Relaxed crystal structures

Sb3Te5 (I4/mmm), relaxed in r2SCAN+rVV10:
{"group": "I4/mmm", "cell": {"a": 4.418, "c": 25.617}, "sites": [["Sb", "2a", 0, 0, 0], ["Sb", "4e", 0, 0, 0.2522], ["Te", "2b", 0, 0, 0.5], ["Te", "4e", 0, 0, 0.1235], ["Te", "4e", 0, 0, 0.3665]]}

Sb3Te5 (R-3m), relaxed in r2SCAN+rVV10:
{"group": "R-3m", "cell": {"a": 4.226, "c": 99.172}, "sites": [["Te", "3a", 0, 0, 0], ["Te", "6c", 0, 0, 0.6893], ["Sb", "6c", 0, 0, 0.3738], ["Te", "6c", 0, 0, 0.0618], ["Sb", "6c", 0, 0, 0.7482], ["Te", "6c", 0, 0, 0.4326], ["Te", "6c", 0, 0, 0.129], ["Sb", "6c", 0, 0, 0.8131], ["Te", "3b", 0, 0, 0.5]]}

Sb3Te5 (P-3m1), relaxed in r2SCAN+rVV10:
{"group": "P-3m1", "cell": {"a": 4.283, "c": 99.203}, "sites": [["Te", "1a", 0, 0, 0], ["Te", "2d", "1/3", "2/3", 0.018], ["Te", "2d", "2/3", "1/3", 0.0469], ["Sb", "2c", 0, 0, 0.0641], ["Te", "2d", "1/3", "2/3", 0.0841], ["Sb", "2d", "2/3", "1/3", 0.104], ["Te", "2c", 0, 0, 0.1211], ["Te", "2d", "1/3", "2/3", 0.1509], ["Sb", "2d", "2/3", "1/3", 0.1681], ["Te", "2c", 0, 0, 0.188], ["Sb", "2d", "1/3", "2/3", 0.2079], ["Te", "2d", "2/3", "1/3", 0.2251], ["Te", "2c", 0, 0, 0.2549], ["Sb", "2d", "1/3", "2/3", 0.2721], ["Te", "2d", "2/3", "1/3", 0.292], ["Sb", "2c", 0, 0, 0.3119], ["Te", "2d", "1/3", "2/3", 0.3291], ["Te", "2d", "2/3", "1/3", 0.3589], ["Sb", "2c", 0, 0, 0.3761], ["Te", "2d", "1/3", "2/3", 0.396], ["Sb", "2d", "2/3", "1/3", 0.4159], ["Te", "2c", 0, 0, 0.4331], ["Te", "2d", "1/3", "2/3", 0.4629], ["Sb", "2d", "2/3", "1/3", 0.4801], ["Te", "1b", 0, 0, 0.5]]}

Sb3Te5 (Cm), relaxed in r2SCAN+rVV10:
{"group": "Cm", "cell": {"a": 14.971, "b": 17.102, "c": 10.53, "beta": 103.45}, "sites": [["Te", "2a", -0.0093, 0, -0.0043], ["Te", "2a", 0.5, 0, 0], ["Te", "4b", 0.0001, 0.2512, 0.0025], ["Te", "4b", 0.2506, 0.1234, 0.0046], ["Te", "4b", 0.2485, 0.3744, 0.0026], ["Te", "2a", 0.1919, 0, 0.1936], ["Sb", "2a", 0.6981, 0, 0.1926], ["Sb", "4b", 0.1971, 0.2495, 0.1909], ["Sb", "4b", 0.4513, 0.1228, 0.204], ["Sb", "4b", 0.4447, 0.3736, 0.192], ["Sb", "2a", 0.8044, 0, 0.8106], ["Sb", "2a", 0.3011, 0, 0.8109], ["Sb", "4b", 0.802, 0.2504, 0.8094], ["Sb", "4b", 0.5506, 0.1233, 0.8066], ["Sb", "4b", 0.5535, 0.374, 0.8125], ["Te", "2a", 0.4101, 0, 0.3784], ["Te", "2a", 0.8905, 0, 0.358], ["Te", "4b", 0.392, 0.2495, 0.3607], ["Te", "4b", 0.6445, 0.1265, 0.36], ["Te", "4b", 0.6399, 0.3765, 0.3577], ["Te", "2a", 0.6034, 0, 0.6366], ["Te", "2a", 0.1076, 0, 0.6467], ["Te", "4b", 0.609, 0.2511, 0.6436], ["Te", "4b", 0.3573, 0.1252, 0.6446], ["Te", "4b", 0.359, 0.3745, 0.6469]]}

Sb3Te5 (C2/m), relaxed in r2SCAN+rVV10:
{"group": "C2/m", "cell": {"a": 14.934, "b": 17.109, "c": 21.111, "beta": 103.13}, "sites": [["Te", "4i", 0.9932, 0, 0.2454], ["Te", "4i", 0.4995, 0, 0.251], ["Te", "8j", 0.0004, 0.2522, 0.2526], ["Te", "8j", 0.2508, 0.1237, 0.2504], ["Te", "8j", 0.2495, 0.3751, 0.2501], ["Te", "4i", 0.2031, 0, 0.3496], ["Sb", "4i", 0.6998, 0, 0.3442], ["Sb", "8j", 0.1989, 0.2487, 0.3429], ["Sb", "8j", 0.4555, 0.125, 0.353], ["Sb", "8j", 0.448, 0.3751, 0.3448], ["Sb", "4i", 0.8093, 0, 0.1551], ["Sb", "4i", 0.3032, 0, 0.154], ["Sb", "8j", 0.8023, 0.2506, 0.1521], ["Sb", "8j", 0.5536, 0.1221, 0.1539], ["Sb", "8j", 0.5556, 0.3744, 0.1562], ["Te", "4i", 0.4161, 0, 0.4487], ["Te", "4i", 0.8904, 0, 0.4274], ["Te", "8j", 0.3925, 0.2525, 0.4292], ["Te", "8j", 0.6453, 0.1281, 0.4287], ["Te", "8j", 0.642, 0.3776, 0.4271], ["Te", "4i", 0.6058, 0, 0.0711], ["Te", "4i", 0.1088, 0, 0.0729], ["Te", "8j", 0.6097, 0.2494, 0.072], ["Te", "8j", 0.3586, 0.1247, 0.0713], ["Te", "8j", 0.3598, 0.3739, 0.0716]]}

Sb3Te5 (C2/m), relaxed in r2SCAN+rVV10:
{"group": "C2/m", "cell": {"a": 20.893, "b": 4.306, "c": 12.832, "beta": 113.74}, "sites": [["Te", "4i", 0.555, 0, 0.4032], ["Sb", "4i", 0.1545, 0, 0.5326], ["Te", "4i", 0.7771, 0, 0.6559], ["Sb", "4i", 0.3905, 0, 0.782], ["Te", "4i", 0.003, 0, 0.8935], ["Te", "4i", 0.1154, 0, 0.7219], ["Sb", "4i", 0.7259, 0, 0.8468], ["Te", "4i", 0.3342, 0, 0.9726]]}

Sb3Te5 (C2/m), relaxed in r2SCAN+rVV10:
{"group": "C2/m", "cell": {"a": 7.435, "b": 4.282, "c": 164.664, "beta": 90.17}, "sites": [["Te", "2a", 0, 0, 0], ["Te", "4i", 0.3167, 0, 0.0123], ["Te", "4i", 0.7307, 0, 0.0237], ["Te", "4i", 0.1363, 0, 0.0393], ["Sb", "4i", 0.4648, 0, 0.0498], ["Te", "4i", 0.8083, 0, 0.0618], ["Sb", "4i", 0.1383, 0, 0.0738], ["Te", "4i", 0.4772, 0, 0.0842], ["Te", "4i", 0.8173, 0, 0.1021], ["Sb", "4i", 0.1507, 0, 0.1124], ["Te", "4i", 0.4851, 0, 0.1244], ["Sb", "4i", 0.8186, 0, 0.1364], ["Te", "4i", 0.1527, 0, 0.1467], ["Te", "4i", 0.4871, 0, 0.1647], ["Sb", "4i", 0.8209, 0, 0.175], ["Te", "4i", 0.1547, 0, 0.187], ["Sb", "4i", 0.4884, 0, 0.199], ["Te", "4i", 0.8222, 0, 0.2093], ["Te", "4i", 0.1563, 0, 0.2273], ["Sb", "4i", 0.4901, 0, 0.2376], ["Te", "4i", 0.8238, 0, 0.2496], ["Sb", "4i", 0.1576, 0, 0.2616], ["Te", "4i", 0.4914, 0, 0.2719], ["Te", "4i", 0.8254, 0, 0.2899], ["Sb", "4i", 0.1592, 0, 0.3002], ["Te", "4i", 0.493, 0, 0.3122], ["Sb", "4i", 0.8268, 0, 0.3242], ["Te", "4i", 0.1605, 0, 0.3345], ["Te", "4i", 0.4945, 0, 0.3525], ["Sb", "4i", 0.8283, 0, 0.3628], ["Te", "4i", 0.1621, 0, 0.3748], ["Sb", "4i", 0.4958, 0, 0.3868], ["Te", "4i", 0.8296, 0, 0.3971], ["Te", "4i", 0.1635, 0, 0.4151], ["Sb", "4i", 0.4973, 0, 0.4254], ["Te", "4i", 0.8311, 0, 0.4374], ["Sb", "4i", 0.1648, 0, 0.4494], ["Te", "4i", 0.4986, 0, 0.4597], ["Te", "4i", 0.8325, 0, 0.4777], ["Sb", "4i", 0.1663, 0, 0.488], ["Te", "2d", 0.5, 0, 0.5]]}

Sb3Te5 (P2/c), relaxed in r2SCAN+rVV10:
{"group": "P2/c", "cell": {"a": 66.752, "b": 4.289, "c": 7.438, "beta": 93.26}, "sites": [["Te", "4g", 0.0134, 0.1554, 0.8959], ["Te", "4g", 0.0587, 0.2581, 0.1988], ["Sb", "4g", 0.0843, 0.2508, 0.5465], ["Te", "4g", 0.1139, 0.2517, 0.8908], ["Sb", "4g", 0.1435, 0.2516, 0.2412], ["Te", "4g", 0.169, 0.2487, 0.5849], ["Te", "4g", 0.2132, 0.2501, 0.9386], ["Sb", "4g", 0.2387, 0.2501, 0.2851], ["Te", "4g", 0.2683, 0.2501, 0.6329], ["Sb", "4g", 0.2979, 0.2501, -0.0188], ["Te", "4g", 0.3234, 0.25, 0.3273], ["Te", "4g", 0.3677, 0.25, 0.6831], ["Sb", "4g", 0.3931, 0.25, 0.0294], ["Te", "4g", 0.4228, 0.25, 0.3776], ["Sb", "4g", 0.4524, 0.25, 0.7258], ["Te", "4g", 0.4778, 0.25, 0.072]]}

Sb3Te5 (P21/m), relaxed in r2SCAN+rVV10:
{"group": "P2_1/m", "cell": {"a": 10.681, "b": 4.257, "c": 24.123, "beta": 102.25}, "sites": [["Sb", "2e", 0.0056, 0.25, 0.1538], ["Sb", "2e", 0.1362, 0.25, 0.4726], ["Sb", "2e", 0.2719, 0.25, 0.7885], ["Sb", "2e", 0.4263, 0.25, 0.264], ["Sb", "2e", 0.5651, 0.25, 0.5778], ["Sb", "2e", 0.7015, 0.25, 0.8982], ["Te", "2e", 0.0433, 0.25, 0.5814], ["Te", "2e", 0.1195, 0.25, 0.0488], ["Te", "2e", 0.188, 0.25, 0.8989], ["Te", "2e", 0.2581, 0.25, 0.3661], ["Te", "2e", 0.402, 0.25, 0.68], ["Te", "2e", 0.5133, 0.25, 0.1586], ["Te", "2e", 0.5928, 0.25, 0.0192], ["Te", "2e", 0.6569, 0.25, 0.4715], ["Te", "2e", 0.8014, 0.25, 0.7907], ["Te", "2e", 0.9044, 0.25, 0.2651]]}
